Relaxed structures: Fm-3m SrO(100) on Fm-3m MgS(100)

1 cell of SrO(100) on 1 of MgS(100), with [01-1] along [011]; the film is strained by +0.6% and +0.6% in the plane and −0.1% along its normal. The learned potential PET-MAD placed the film on the substrate, for up to three pairs of terminations. DFT then relaxed up to 6 Å on each side of the interface, with the rest of the substrate held and the rest of the film rigid, and the same atoms of each slab alone.

The interface (7 Mg, 7 O, 7 S and 7 Sr atoms), relaxed in r2SCAN+rVV10:
28
Lattice="3.6629 0 0 0 3.6629 0 0 0 48" pbc="T T F"
S 1.83 1.828 7.194
Mg 3.66 3.662 7.378
Mg 1.831 1.831 9.805
S 3.662 3.66 9.885
Mg 0 0 12.449
S 1.831 1.831 12.449
S 0 0 15.039
Mg 1.831 1.831 15.039
Mg 0 0 17.629
S 1.831 1.831 17.629
S 0 0 20.249
Mg 1.832 1.831 20.186
S 1.835 1.832 22.742
Mg 0.003 0 22.985
O 0.004 0 25.389
Sr 1.836 1.831 25.499
Sr 0.005 0 28.013
O 1.837 1.832 28.043
O 0.006 0 30.579
Sr 1.837 1.831 30.579
Sr 0.006 0 33.152
O 1.837 1.831 33.152
O 0.006 0 35.724
Sr 1.837 1.831 35.724
Sr 0.007 0.002 38.297
O 1.835 1.832 38.297
Sr 1.837 1.831 40.837
O 0.004 3.658 40.77

The strained slab of Fm-3m SrO(100) alone (7 O and 7 Sr atoms), relaxed in r2SCAN+rVV10:
14
Lattice="3.6629 0 0 0 3.6629 0 0 0 28.8" pbc="T T F"
Sr 1.839 1.831 6.73
O 0.007 3.66 6.786
O 1.839 1.831 9.24
Sr 0.007 3.662 9.265
Sr 1.839 1.831 11.828
O 0.008 3.662 11.828
O 1.839 1.831 14.4
Sr 0.008 3.662 14.4
Sr 1.839 1.831 16.973
O 0.008 3.662 16.973
Sr 0.009 0.001 19.546
O 1.837 1.832 19.546
O 0.006 3.658 22.018
Sr 1.839 1.831 22.086
